Relaxed point defects in SnSi3Cd8O16 (C222)

Each is one defect in a periodic cell, named by the atoms that it adds and removes. Nearby atoms may have rearranged, and its site needn't be the most stable one. Unless it was free, the lattice is the bulk crystal's, which may come from another functional.

One O vacancy (Cd24O47Si9Sn3, charge +2), loosely relaxed in r2SCAN:
83
Lattice="0 0 10.0088 -9.2035 -5.9397 0 9.2035 -5.9397 0" pbc="T T T"
Sn -3.078 -6.011 0.014
Cd 4.753 -3.109 0.541
Cd -1.322 -3.063 0.765
Cd 1.667 -9.006 0.979
O 4.194 -5.146 1.072
O -1.082 -0.981 1.204
O -4.136 -7.033 1.279
O -2.047 -5.019 1.337
O 1.059 -11.01 1.382
O -2.335 -9.917 1.375
O -0.658 -8.031 1.442
O 1.989 -6.93 1.433
O 0.744 -4.034 1.394
O 2.361 -2.099 1.368
O 5.494 -8.062 1.519
O -5.456 -3.967 1.603
Cd -6.12 -6.047 1.936
Cd 6.158 -6 1.928
Cd -0.05 -6.001 2.026
Si 1.545 -3.038 2.433
Si -1.555 -8.963 2.46
Si -4.57 -3.015 2.601
Cd 3.158 -5.937 3.199
Cd -3.113 -5.959 3.263
Cd -0.024 -0.036 3.263
O -2.579 -8.109 3.442
O 2.542 -3.838 3.471
O 0.538 -2.218 3.457
O -0.6 -9.741 3.561
O 3.689 -8.055 3.611
O -3.616 -3.839 3.649
O 7.069 -6.867 4.001
O 0.998 -6.796 4.033
O -5.296 -6.738 3.998
O -1.006 -5.139 4.038
O 5.25 -5.012 3.969
O -7.239 -4.978 4.139
Cd 1.571 -8.834 4.339
Cd 4.518 -2.922 4.263
Cd -1.543 -3.025 4.379
Si -0.015 -5.984 5.024
Si -6.221 -5.877 5.046
Si 6.165 -5.918 4.975
Cd -1.733 -8.859 5.491
Cd 1.483 -2.952 5.559
Cd 4.621 -8.882 5.692
O 7.231 -5.072 5.936
O -0.913 -6.915 6.024
O -7.194 -6.782 6.014
O 5.147 -6.687 6.032
O 0.904 -5.049 6.009
O -5.249 -5.043 6.063
O 3.557 -3.708 6.35
O -3.675 -8.03 6.391
O -0.611 -2.185 6.439
O 2.413 -8.167 6.465
Cd 3.024 -5.843 6.541
O -2.58 -3.807 6.531
Cd 0.006 -0.093 6.738
Cd -3.117 -5.928 6.77
Si -4.656 -8.872 7.415
Si -1.604 -2.926 7.518
Cd -0.058 -5.792 8.018
Cd 6.236 -5.81 7.987
Si 2.171 -8.375 8.062
Cd -6.141 -5.856 8.093
O 5.364 -3.94 8.421
O -5.44 -7.933 8.505
O -2.485 -1.907 8.475
O -0.908 -10.78 8.574
O 2.072 -4.913 8.575
O -0.771 -3.798 8.633
O 2.297 -9.822 8.75
O 0.85 -7.691 8.719
O 3.472 -7.431 8.702
O -1.99 -6.887 8.668
O 1.055 -0.92 8.672
O -4.141 -4.965 8.767
Cd -1.193 -8.773 9.316
Cd 1.679 -2.891 9.28
Cd -4.276 -2.963 9.542
Sn -0.002 -11.819 9.977
Sn 2.837 -5.993 9.98

One Cd vacancy (Cd23O48Si9Sn3, charge -2), loosely relaxed in r2SCAN:
83
Lattice="0 0 10.0088 -9.2035 -5.9397 0 9.2035 -5.9397 0" pbc="T T T"
Sn 0.085 -11.729 0.012
Sn 2.984 -6.097 0.016
Sn -3.065 -5.944 0.042
Cd 4.68 -3.069 0.612
Cd -1.61 -2.874 0.612
O 4.125 -5.073 1.244
O -1.053 -0.871 1.246
O -4.107 -6.988 1.303
O -2.026 -4.895 1.302
O 1.153 -10.906 1.386
O 1.915 -6.921 1.387
O 0.626 -3.837 1.417
O 2.447 -2.108 1.417
O -2.442 -9.832 1.51
O 5.512 -7.99 1.51
O -1.023 -7.751 1.516
O -5.117 -4.13 1.517
Cd -6.147 -5.994 1.938
Cd 0.014 -5.889 1.939
Cd 6.137 -5.942 1.956
Si -1.649 -8.849 2.544
Si -4.485 -3.034 2.543
Si 1.536 -2.972 2.469
Cd 0.007 -11.819 3.204
Cd 3.065 -6.004 3.201
Cd -3.068 -5.941 3.247
O -0.59 -9.659 3.507
O 3.663 -8.162 3.507
O 2.471 -3.847 3.509
O 0.602 -2.097 3.509
O -2.614 -8.097 3.654
O -3.519 -3.785 3.653
O -5.205 -6.843 3.976
O 0.961 -6.81 4.038
O 7.128 -6.776 4.025
O -7.092 -5.071 4.038
O 5.148 -5.108 4.025
O -0.928 -5.04 3.976
Cd 1.536 -8.911 4.166
Cd 4.552 -3.004 4.367
Cd -1.481 -2.939 4.366
Si -6.123 -5.956 4.997
Si -0.01 -5.926 4.997
Si 6.138 -5.941 5.028
Cd 1.536 -2.971 5.594
Cd -1.556 -8.889 5.673
Cd -4.576 -2.994 5.672
O -7.066 -6.832 6.006
O -1.015 -6.767 5.975
O 5.206 -6.834 6.031
O -5.116 -5.116 5.974
O 0.933 -5.049 6.006
O 7.069 -5.049 6.032
O 0.514 -9.705 6.362
O 2.556 -8.117 6.36
O 3.594 -3.835 6.408
O -0.523 -2.109 6.408
O -3.661 -8.104 6.526
O -2.472 -3.778 6.527
Cd -0.008 -11.833 6.782
Cd 3.079 -5.99 6.781
Cd -3.066 -5.941 6.8
Si 1.535 -8.91 7.385
Si 4.544 -3.035 7.498
Si -1.474 -2.908 7.499
Cd -6.139 -6.022 8.02
Cd 0.007 -5.859 8.019
Cd 6.136 -5.942 8.132
O 2.299 -9.95 8.377
O 0.775 -7.869 8.378
O -5.528 -8.053 8.545
O 5.297 -4.024 8.547
O -0.605 -3.83 8.546
O -2.227 -1.918 8.547
O -1.026 -10.751 8.748
O 4.095 -7.071 8.747
O -1.959 -6.862 8.729
O -4.172 -5.023 8.73
O 2.057 -5 8.699
O 1.015 -0.945 8.698
Cd 1.535 -2.972 9.355
Cd 4.098 -9.11 9.503
Cd -1.021 -8.713 9.503

One Cd vacancy (Cd23O48Si9Sn3, charge -1, atomic moments summing to 0.9 μB), loosely relaxed in r2SCAN:
83
Lattice="0 0 10.0088 -9.2035 -5.9397 0 9.2035 -5.9397 0" pbc="T T T"
Sn 0.083 -11.74 0.012
Sn 2.986 -6.087 0.012
Sn -3.065 -5.944 0.041
Cd 4.677 -3.069 0.596
Cd -1.604 -2.877 0.595
O 4.149 -5.086 1.249
O -4.116 -6.984 1.309
O -2.017 -4.9 1.308
O -1.078 -0.86 1.25
O 1.178 -10.955 1.396
O 1.892 -6.869 1.396
O 0.66 -3.852 1.413
O 2.413 -2.09 1.414
O -2.428 -9.825 1.505
O 5.497 -8 1.503
O -1.014 -7.769 1.51
O -5.12 -4.114 1.51
Cd -6.121 -5.997 1.924
Cd -0.012 -5.885 1.924
Cd 6.135 -5.942 1.94
Si 1.536 -2.971 2.489
Si -1.636 -8.855 2.563
Si -4.497 -3.029 2.563
Cd 0.012 -11.831 3.226
Cd 3.058 -5.991 3.225
Cd -3.067 -5.942 3.277
O -0.579 -9.676 3.505
O 3.652 -8.145 3.504
O 2.484 -3.836 3.512
O 0.587 -2.106 3.512
O -2.6 -8.096 3.659
O -3.532 -3.787 3.659
O -5.209 -6.845 3.96
O 0.948 -6.817 4.023
O 7.115 -6.786 4.004
O -7.081 -5.064 4.022
O 5.155 -5.1 4.006
O -0.926 -5.038 3.961
Cd 1.535 -8.91 4.203
Cd 4.561 -3.002 4.386
Cd -1.49 -2.942 4.387
Si -6.122 -5.954 4.988
Si -0.01 -5.928 4.989
Si 6.136 -5.942 5.014
Cd 1.536 -2.971 5.608
Cd -1.556 -8.889 5.692
Cd -4.578 -2.994 5.692
O -7.073 -6.826 5.995
O -1.02 -6.76 5.971
O 5.199 -6.829 6.02
O -5.11 -5.123 5.969
O 0.94 -5.054 5.995
O 7.076 -5.056 6.018
O 0.513 -9.703 6.371
O 2.559 -8.119 6.371
O 3.594 -3.83 6.414
O -0.523 -2.112 6.414
O -3.656 -8.104 6.532
O -2.476 -3.778 6.533
Cd -0.007 -11.834 6.769
Cd 3.078 -5.986 6.77
Cd -3.066 -5.941 6.803
Si 1.536 -8.91 7.395
Si 4.547 -3.033 7.504
Si -1.476 -2.908 7.504
Cd -6.14 -6.021 8.006
Cd 0.007 -5.859 8.006
Cd 6.137 -5.941 8.114
O 2.295 -9.954 8.388
O 0.778 -7.865 8.388
O -5.523 -8.048 8.553
O 5.3 -4.025 8.553
O -0.609 -3.833 8.554
O -2.229 -1.917 8.554
O -1.958 -6.865 8.738
O -4.173 -5.021 8.738
O 2.057 -4.996 8.698
O 1.012 -0.947 8.695
O -1.026 -10.759 8.753
O 4.097 -7.063 8.752
Cd 1.536 -2.971 9.326
Cd 4.104 -9.103 9.471
Cd -1.026 -8.719 9.474

One Si vacancy (Cd24O48Si8Sn3, charge -4), relaxed in r2SCAN:
83
Lattice="0 0 10.0088 -9.2035 -5.9397 0 9.2035 -5.9397 0" pbc="T T T"
Sn -8.977 -5.811 0.038
Cd 4.752 -3.205 0.535
Cd -1.632 -2.936 0.513
O 4.13 -5.228 1.044
Cd 1.726 -9.039 1.113
O -1.979 -5.038 1.197
O -0.932 -0.975 1.241
O -4.085 -7.064 1.274
O 2.364 -2.058 1.442
O -0.725 -8.073 1.451
O 5.677 -8.122 1.486
O 0.714 -3.973 1.464
O -2.543 -9.883 1.633
O 2.063 -6.952 1.551
O 1.08 -11.044 1.677
O -5.405 -4.005 1.664
Cd 6.186 -6.045 1.833
Cd 0.005 -6.03 1.899
Cd -6.067 -6.033 2.02
Si -1.592 -8.933 2.535
Si -4.457 -3.008 2.519
Si 1.553 -3.017 2.489
Cd -3.009 -5.925 3.179
Cd 3.182 -5.939 3.206
Cd -0.037 -0.031 3.355
O 3.901 -7.979 3.506
O 2.596 -3.811 3.483
O -0.633 -9.729 3.601
O -2.511 -8.012 3.576
O -3.53 -3.861 3.602
O 0.612 -2.201 3.572
O -0.929 -5.008 3.921
O 0.857 -6.839 3.987
O 7.116 -6.771 3.977
O 5.193 -5.028 4.035
O -5.214 -6.727 4.057
O -7.195 -5.017 4.224
Cd -4.594 -8.857 4.329
Cd -1.513 -2.933 4.345
Cd 1.336 -8.904 4.659
Si -0.015 -5.876 4.955
Si 6.194 -5.879 5.005
Si -6.142 -5.868 5.115
Cd 4.679 -8.824 5.594
Cd -1.594 -8.807 5.696
Cd 1.541 -2.891 5.657
O 0.961 -4.991 5.919
O 2.708 -7.887 6.029
O 5.34 -6.776 6.049
O -1.01 -6.653 6.003
O 7.135 -4.992 5.973
O -6.999 -6.799 6.142
O -5.182 -4.968 6.077
O -3.672 -7.996 6.444
O -2.429 -3.712 6.436
O 3.613 -3.726 6.382
O -0.503 -2.027 6.382
O 0.282 -9.52 6.703
Cd 3.166 -5.882 6.684
Cd -3.079 -5.837 6.778
Cd -0.051 -11.704 6.887
Si -4.608 -8.896 7.464
Si -1.442 -2.865 7.453
Cd 2.23 -8.887 7.808
Cd 0.1 -5.858 7.98
Cd -6.162 -5.979 8.214
Cd 6.015 -6.014 8.193
O 5.448 -3.953 8.412
O 4.006 -7.117 8.547
O -0.612 -3.854 8.469
O -2.175 -1.911 8.521
O -5.416 -8.027 8.59
O -1.878 -6.951 8.659
O -4.158 -5.116 8.66
O 2.144 -4.896 8.651
O 0.986 -1.085 8.701
O -1.157 -10.912 8.921
Cd -0.765 -8.806 8.93
O 1.113 -7.458 9.119
O 1.766 -10.401 9.255
Cd 1.556 -3.008 9.414
Sn 2.849 -6.281 9.874
Sn -3.068 -6.061 9.942

One Si vacancy (Cd24O48Si8Sn3, charge -3, atomic moments summing to 0.9 μB), loosely relaxed in r2SCAN:
83
Lattice="0 0 10.0088 -9.2035 -5.9397 0 9.2035 -5.9397 0" pbc="T T T"
Sn -3.191 -5.726 0.067
Cd -1.626 -2.778 0.54
Cd 4.615 -3.084 0.615
Cd 2.107 -9.071 0.891
O 4.08 -5.164 1.118
O -0.963 -0.77 1.157
O -4.041 -6.97 1.321
O -2.012 -4.83 1.34
O 1.189 -10.968 1.54
O -2.527 -9.77 1.528
O -0.877 -7.857 1.53
O 2.041 -6.983 1.477
O -5.106 -4.142 1.546
O 0.739 -3.957 1.454
O 2.483 -2.138 1.46
O 5.695 -8.027 1.659
Cd 6.158 -5.924 1.843
Cd 0 -5.934 1.954
Cd -6.053 -6.073 2.055
Si 1.596 -3.045 2.499
Si -1.621 -8.88 2.554
Si -4.418 -3.066 2.568
Cd 3.152 -6.022 3.191
Cd 0.02 -0.021 3.228
Cd -3.02 -5.954 3.278
O 3.644 -8.202 3.42
O -0.583 -9.74 3.468
O 2.569 -3.868 3.543
O 0.624 -2.19 3.511
O -2.533 -8.09 3.684
O -3.536 -3.832 3.736
O 0.929 -6.816 3.981
O 7.228 -6.765 4.03
O -7.052 -5.138 4.028
O 5.215 -5.114 3.953
O -5.108 -6.829 4.099
O -0.967 -5.097 4.076
Cd 1.529 -8.95 4.27
Cd -1.483 -2.968 4.358
Cd 4.629 -3.013 4.389
Si 0.035 -5.965 5.037
Si 6.185 -5.944 4.981
Si -6.114 -5.961 5.065
Cd 1.59 -2.993 5.628
Cd -1.533 -8.901 5.689
Cd -4.549 -2.987 5.747
O 2.638 -7.944 6.025
O -7.043 -6.87 6.046
O 5.271 -6.86 5.951
O 0.997 -5.062 6.001
O 7.012 -5.021 6.042
O 0.448 -9.893 6.123
O -0.865 -6.83 6.105
O -5.23 -5.047 6.083
O 3.717 -3.781 6.416
O -0.481 -2.188 6.361
O -3.597 -8.005 6.54
O -2.473 -3.773 6.529
Cd 3.149 -5.921 6.731
Cd -0.047 -0.038 6.758
Cd -3.053 -5.888 6.889
Si -4.584 -8.882 7.522
Si -1.462 -2.9 7.488
Cd 1.65 -8.909 7.584
Cd -6.167 -5.97 8.115
Cd 0.049 -5.853 8.102
Cd 6.081 -5.892 8.15
O -2.125 -1.81 8.474
O -5.506 -8.017 8.561
O 4.107 -6.961 8.552
O 5.462 -3.859 8.566
O -0.668 -3.84 8.571
O -4.247 -4.984 8.651
O 2.076 -4.88 8.687
O 0.939 -1.041 8.674
O -1.062 -10.679 8.769
O -1.967 -6.726 8.854
O 1.786 -10.365 9.1
O 1.136 -7.514 9.107
Cd 1.521 -2.961 9.404
Cd -1.32 -8.682 9.472
Sn 0.229 -11.601 9.939
Sn 2.893 -6.215 9.874

One Sn vacancy (Cd24O48Si9Sn2, charge -4), loosely relaxed in r2SCAN:
83
Lattice="0 0 10.0088 -9.2035 -5.9397 0 9.2035 -5.9397 0" pbc="T T T"
Sn 3.075 -5.94 0
Cd 1.435 -9.002 0.588
Cd -1.462 -2.883 0.598
Cd 4.599 -2.974 0.711
O 1.957 -6.972 1.225
O -1.958 -4.916 1.223
O 1.196 -10.897 1.258
O -1.189 -0.992 1.262
O 5.187 -7.817 1.351
O -4.076 -6.876 1.372
O 4.08 -5.012 1.372
O -5.172 -4.075 1.354
O -0.776 -7.935 1.48
O 0.779 -3.952 1.487
O -2.578 -9.701 1.577
O 2.577 -2.181 1.579
Cd 6.219 -5.917 1.85
Cd -6.215 -5.965 1.853
Cd -0.001 -5.943 1.938
Si -4.598 -2.973 2.406
Si -1.602 -8.847 2.566
Si 1.606 -3.038 2.571
Cd 0.003 -0.001 2.766
Cd 3.093 -6.017 3.24
Cd -3.088 -5.865 3.24
O -0.612 -9.752 3.516
O 3.537 -8.207 3.452
O -3.529 -3.676 3.455
O 0.617 -2.132 3.522
O -2.464 -7.984 3.668
O 2.471 -3.898 3.673
O -5.105 -6.833 4.039
O 0.946 -6.824 3.996
O 7.005 -6.811 3.986
O -7.002 -5.071 3.985
O -0.941 -5.056 3.994
O 5.111 -5.047 4.04
Cd 1.468 -8.985 4.281
Cd -1.464 -2.895 4.286
Cd 4.603 -2.97 4.453
Si -6.089 -5.939 5.002
Si 0.002 -5.939 5.001
Si 6.095 -5.939 5.003
Cd -4.598 -2.968 5.549
Cd -1.466 -8.983 5.713
Cd 1.467 -2.894 5.721
O -6.997 -6.81 6.021
O -0.942 -6.823 6.007
O 5.109 -6.831 5.966
O 0.946 -5.055 6.007
O 7.005 -5.069 6.02
O -5.105 -5.044 5.963
O 2.468 -7.983 6.332
O -2.464 -3.895 6.334
O 0.614 -9.75 6.482
O -3.532 -8.203 6.548
O -0.614 -2.126 6.484
O 3.535 -3.672 6.552
Cd -3.09 -6.013 6.762
Cd 3.091 -5.862 6.763
Cd 9.201 -5.938 7.237
Si 1.603 -8.843 7.432
Si -1.602 -3.033 7.435
Si -4.6 -8.906 7.598
Cd -0.002 -5.937 8.063
Cd 6.215 -5.964 8.156
Cd -6.218 -5.915 8.152
O 2.575 -9.7 8.424
O -2.578 -2.179 8.426
O 0.775 -7.93 8.516
O -0.773 -3.944 8.521
O 4.077 -6.869 8.633
O -4.079 -5.004 8.63
O -1.191 -10.894 8.748
O -5.173 -7.804 8.651
O 5.185 -4.063 8.652
O 1.192 -0.986 8.742
O -1.959 -6.961 8.778
O 1.957 -4.913 8.78
Cd 4.597 -8.908 9.293
Cd -1.462 -8.995 9.4
Cd 1.437 -2.882 9.415
Sn -3.083 -5.939 10.006

One Sn vacancy (Cd24O48Si9Sn2, charge -3, atomic moments summing to 0.9 μB), relaxed in r2SCAN:
83
Lattice="0 0 10.0088 -9.2035 -5.9397 0 9.2035 -5.9397 0" pbc="T T T"
Cd 1.454 -9.02 0.602
Cd -1.466 -2.861 0.595
Cd 4.6 -2.971 0.685
O 1.193 -10.969 1.206
O 1.964 -6.988 1.238
O -1.965 -4.896 1.234
O -1.198 -0.915 1.22
O 5.261 -7.852 1.378
O -4.07 -6.876 1.357
O 4.07 -5.008 1.356
O -5.244 -4.037 1.381
O -2.562 -9.7 1.544
O -0.747 -7.945 1.462
O 0.748 -3.936 1.463
O 2.565 -2.183 1.546
Cd -6.18 -5.984 1.871
Cd -0.002 -5.94 1.938
Cd 6.173 -5.895 1.877
Si -4.596 -2.972 2.431
Si -1.589 -8.848 2.544
Si 1.591 -3.033 2.544
Cd -9.198 -5.938 2.81
Cd 3.086 -6.007 3.247
Cd -3.086 -5.874 3.244
O -0.597 -9.757 3.492
O 3.555 -8.179 3.475
O -3.547 -3.701 3.481
O 0.599 -2.123 3.492
O -2.456 -7.991 3.646
O 2.459 -3.889 3.648
O -5.138 -6.832 4.032
O 0.945 -6.824 3.995
O 7.041 -6.808 3.978
O -7.037 -5.071 3.978
O -0.941 -5.056 3.994
O 5.142 -5.047 4.033
Cd 1.48 -8.969 4.316
Cd -1.474 -2.911 4.318
Cd 4.603 -2.97 4.431
Si -6.121 -5.94 5.001
Si 0.002 -5.94 5.001
Si 6.125 -5.94 5.002
Cd -4.599 -2.97 5.571
Cd -1.476 -8.968 5.684
Cd 1.48 -2.911 5.688
O -7.033 -6.81 6.026
O -0.94 -6.825 6.008
O 5.142 -6.833 5.97
O 0.944 -5.054 6.007
O 7.039 -5.071 6.027
O -5.139 -5.045 5.969
O 2.457 -7.991 6.355
O -2.455 -3.889 6.355
O 0.598 -9.759 6.512
O -3.549 -8.177 6.52
O 3.555 -3.702 6.528
O -0.597 -2.122 6.511
Cd -3.086 -6.005 6.757
Cd 3.085 -5.874 6.757
Cd 0.003 -0.002 7.199
Si 1.59 -8.848 7.459
Si -1.589 -3.032 7.458
Si -4.596 -8.907 7.571
Cd 6.172 -5.985 8.127
Cd -6.181 -5.897 8.132
Cd -0.002 -5.941 8.064
O 2.564 -9.697 8.458
O 0.746 -7.945 8.54
O -0.746 -3.935 8.54
O -2.562 -2.181 8.458
O -5.246 -7.845 8.622
O 4.07 -6.872 8.647
O -4.071 -5.004 8.644
O 5.265 -4.025 8.624
O -1.2 -10.969 8.792
O -1.965 -6.984 8.767
O 1.963 -4.894 8.766
O 1.191 -0.907 8.803
Cd 4.599 -8.909 9.318
Cd -1.469 -9.019 9.405
Cd 1.456 -2.859 9.4
Sn -3.052 -5.94 10.005
Sn 3.044 -5.941 10.007

One interstitial O atom (Cd24O49Si9Sn3, charge -2), loosely relaxed in r2SCAN:
85
Lattice="0 0 10.0088 -9.2035 -5.9397 0 9.2035 -5.9397 0" pbc="T T T"
Sn 3.063 -5.628 0.003
O 3.038 -3.665 0.021
Sn 0.284 -0.342 0.14
Cd -1.597 -3.188 0.545
Cd 1.539 -8.816 0.667
O -2.139 -5.255 1.09
O 1.918 -6.743 1.176
O 0.937 -10.796 1.317
Cd 4.628 -3.207 1.326
O -1.046 -1.148 1.32
O 5.581 -8.221 1.413
O -4.295 -6.988 1.41
O 1.704 -1.531 1.394
O -0.667 -8.066 1.487
O -5.579 -3.84 1.464
O 0.425 -3.822 1.485
O -2.404 -9.904 1.61
O 4.323 -5.415 1.565
Cd -0.078 -5.944 1.812
Cd 6.275 -6.149 1.877
Cd -6.173 -5.858 1.993
Si 1.321 -2.798 2.363
Si -4.609 -3.007 2.49
Si -1.505 -8.941 2.579
Cd -3.032 -5.958 3.128
O 2.606 -3.491 3.139
Cd 2.978 -5.866 3.249
Cd -0.022 -11.861 3.276
O 3.689 -8.04 3.53
O -3.689 -3.881 3.544
O -2.475 -8.067 3.582
O 0.43 -2.145 3.628
O -0.552 -9.75 3.652
O 0.938 -6.847 3.877
O -0.973 -5.075 3.947
O -5.176 -6.765 4.02
O 6.925 -6.741 4.01
O -7.086 -5.019 4.002
Cd -1.616 -2.955 4.295
Cd 1.564 -8.875 4.38
O 4.928 -4.981 4.371
Cd -4.592 -8.806 4.473
Si 0.075 -5.896 4.898
Si -6.136 -5.89 5.001
Si 6.053 -5.896 5.115
Cd 1.53 -2.869 5.501
Cd 4.575 -8.878 5.624
Cd -1.455 -8.899 5.709
O 1.19 -4.979 5.654
O -7.09 -6.772 5.98
O -0.802 -6.747 5.995
O -5.186 -5.021 6.003
O 5.197 -6.852 6.137
O 7.101 -5.072 6.064
O -3.513 -8.098 6.375
O -2.514 -3.814 6.354
O -0.597 -2.124 6.417
O 0.62 -9.823 6.462
O 2.446 -8.042 6.473
Cd -3.049 -5.927 6.724
Cd 3.157 -5.874 6.761
O 3.506 -3.492 6.897
Cd -0.035 -0.022 6.873
Si -1.561 -3 7.424
Si 1.538 -8.944 7.514
Si -4.397 -8.74 7.647
Cd -6.1 -5.851 8.011
Cd -0.146 -6.142 8.128
Cd 6.213 -5.941 8.201
O 1.812 -5.425 8.442
O -0.653 -3.955 8.392
O 2.507 -9.774 8.544
O 5.692 -3.819 8.546
O -2.403 -2.128 8.515
O 0.551 -8.216 8.589
O -4.777 -7.472 8.615
Cd 1.54 -3.205 8.615
O 1.231 -1.047 8.587
O -2.029 -7.088 8.678
O -4.01 -4.853 8.682
O 4.217 -6.736 8.839
O -0.928 -11.195 8.913
Cd 4.599 -8.812 9.336
Cd -1.464 -9.124 9.452
Sn -3.352 -6.269 9.858

One interstitial O atom (Cd24O49Si9Sn3, charge -1, atomic moments summing to 0.9 μB), loosely relaxed in r2SCAN:
85
Lattice="0 0 10.0088 -9.2035 -5.9397 0 9.2035 -5.9397 0" pbc="T T T"
Sn 3.065 -5.731 0.003
O 3.041 -3.737 0.019
Sn 0.289 -0.354 0.155
Cd -1.617 -3.193 0.557
Cd 1.537 -8.847 0.682
O -2.16 -5.258 1.085
O 1.93 -6.769 1.214
O 0.937 -10.816 1.336
Cd 4.656 -3.208 1.293
O -1.047 -1.167 1.321
O 5.536 -8.157 1.399
O -4.304 -7.021 1.395
O 1.719 -1.556 1.374
O -0.671 -8.074 1.476
O 4.332 -5.358 1.526
O -5.567 -3.847 1.455
O 0.435 -3.836 1.454
O -2.425 -9.902 1.63
Cd -0.092 -5.951 1.827
Cd 6.296 -6.141 1.884
Cd -6.176 -5.863 1.997
Si 1.317 -2.812 2.353
Si -4.622 -2.987 2.483
Si -1.506 -8.933 2.586
Cd -3.041 -5.943 3.13
O 2.616 -3.51 3.104
Cd -0.014 -11.86 3.297
Cd 2.976 -5.851 3.272
O 3.676 -8.024 3.522
O -3.682 -3.854 3.523
O -2.475 -8.048 3.578
O 0.438 -2.157 3.619
O -0.555 -9.743 3.656
O 0.934 -6.837 3.883
O -0.969 -5.063 3.946
O -5.178 -6.76 4.015
O 6.935 -6.727 4.006
O -7.089 -5.012 4.005
Cd -1.619 -2.946 4.293
Cd 1.56 -8.868 4.385
O 4.927 -4.977 4.353
Cd -4.583 -8.797 4.467
Si 0.071 -5.887 4.904
Si -6.137 -5.885 5.001
Si 6.056 -5.886 5.109
Cd 1.521 -2.863 5.505
Cd 4.578 -8.871 5.618
Cd -1.454 -8.89 5.711
O 1.191 -4.978 5.674
O -7.09 -6.769 5.984
O -0.811 -6.734 6.001
O -5.185 -5.014 5.999
O 5.199 -6.841 6.13
O 7.096 -5.061 6.067
O -3.523 -8.113 6.384
O -2.512 -3.807 6.35
O -0.596 -2.107 6.421
O 0.613 -9.796 6.483
O 2.459 -8.025 6.481
Cd -3.058 -5.928 6.703
Cd 3.158 -5.857 6.738
Cd 9.178 -5.947 6.87
O 3.494 -3.51 6.934
Si -1.559 -2.994 7.416
Si 1.552 -8.925 7.52
Si -4.397 -8.752 7.659
Cd -6.098 -5.856 8.006
Cd -0.164 -6.133 8.123
Cd 6.229 -5.948 8.186
O -0.633 -3.956 8.37
O 1.805 -5.366 8.484
O -2.397 -2.136 8.526
O 2.497 -9.78 8.553
O 0.596 -8.152 8.602
O -4.794 -7.494 8.637
O 5.682 -3.832 8.576
Cd 1.514 -3.203 8.645
O 1.239 -1.077 8.604
O -2.027 -7.105 8.677
O -4.011 -4.873 8.664
O 4.207 -6.761 8.8
O -0.906 -11.197 8.917
Cd 4.602 -8.841 9.321
Cd -1.442 -9.129 9.44
Sn -3.358 -6.284 9.846

One interstitial Cd atom (Cd25O48Si9Sn3, charge +2), loosely relaxed in r2SCAN:
85
Lattice="0 0 10.0088 -9.2035 -5.9397 0 9.2035 -5.9397 0" pbc="T T T"
Sn 3.067 -5.708 0.001
Cd 3.073 -2.031 0.058
Sn 0.019 -0.014 0.174
Cd -3.692 -9.098 0.656
Cd 1.599 -8.815 0.709
Cd -1.813 -2.999 0.893
O -4.273 -6.984 1.008
O 2.073 -6.759 1.3
O -2.054 -5.112 1.282
O 4.18 -4.73 1.273
O 1.048 -10.814 1.406
O -1.941 -10.164 1.399
O -0.555 -8.052 1.373
O -5.493 -3.806 1.381
O -1.024 -1.079 1.419
O 5.406 -7.923 1.455
O 0.638 -3.835 1.484
O 2.053 -1.718 1.84
Cd 0.003 -5.955 1.909
Cd 6.147 -5.997 2.081
Cd -6.119 -5.729 2.098
Si -1.35 -9.009 2.438
Si 4.567 -8.884 2.487
Si 1.383 -2.957 2.666
O -2.592 -8.222 3.168
Cd -3.07 -6.037 3.17
Cd 3.046 -5.93 3.271
O -3.664 -3.867 3.432
Cd 0.006 -0.075 3.379
O -0.489 -9.722 3.635
O 3.626 -8.076 3.557
O 2.467 -3.812 3.551
O 0.402 -2.28 3.798
O 0.959 -6.845 3.944
O -1.001 -5.151 3.943
O -5.168 -6.82 3.98
O 5.191 -5.131 4.023
O 7.098 -6.885 4.086
O -7.132 -5.088 4.07
Cd 4.583 -3.015 4.228
Cd 1.559 -8.912 4.403
Cd -1.629 -3.078 4.377
Si -0.015 -5.995 4.938
Si -6.139 -5.986 5.008
Si 6.133 -5.994 5.062
Cd -1.481 -9.008 5.593
Cd 4.566 -8.919 5.6
Cd 1.55 -3.03 5.759
O -0.977 -6.888 5.918
O -7.103 -6.838 6.026
O -5.151 -5.093 5.956
O 0.924 -5.133 5.974
O 5.164 -6.848 6.058
O 7.12 -5.143 6.052
O -3.519 -8.194 6.212
O 2.504 -8.094 6.447
O -2.565 -3.773 6.362
O 3.657 -3.836 6.459
O 0.567 -9.806 6.573
Cd -3.081 -6.008 6.625
Cd 3.072 -5.95 6.745
Cd -0.006 -0.096 6.814
O -0.445 -2.291 6.912
Si -4.467 -8.918 7.341
Si 1.568 -8.914 7.514
Si -1.717 -3.089 7.582
Cd -0.024 -6.031 7.919
Cd -6.141 -5.789 7.929
Cd 6.136 -5.99 8.09
O -5.159 -7.74 8.237
O 5.547 -3.865 8.473
O 2.427 -9.785 8.606
O 0.743 -7.952 8.562
O -2.045 -7.047 8.593
O -4.109 -4.904 8.597
O -1.14 -4.249 8.622
O -2.532 -2.141 8.641
O -1.002 -11.096 8.729
O 4.071 -6.769 8.726
O 1.904 -4.846 8.693
O 1.256 -1.052 9.025
Cd -1.232 -8.976 9.062
Cd 0.682 -3.166 9.228
Cd 4.515 -8.841 9.291
Sn -3.047 -5.941 9.838
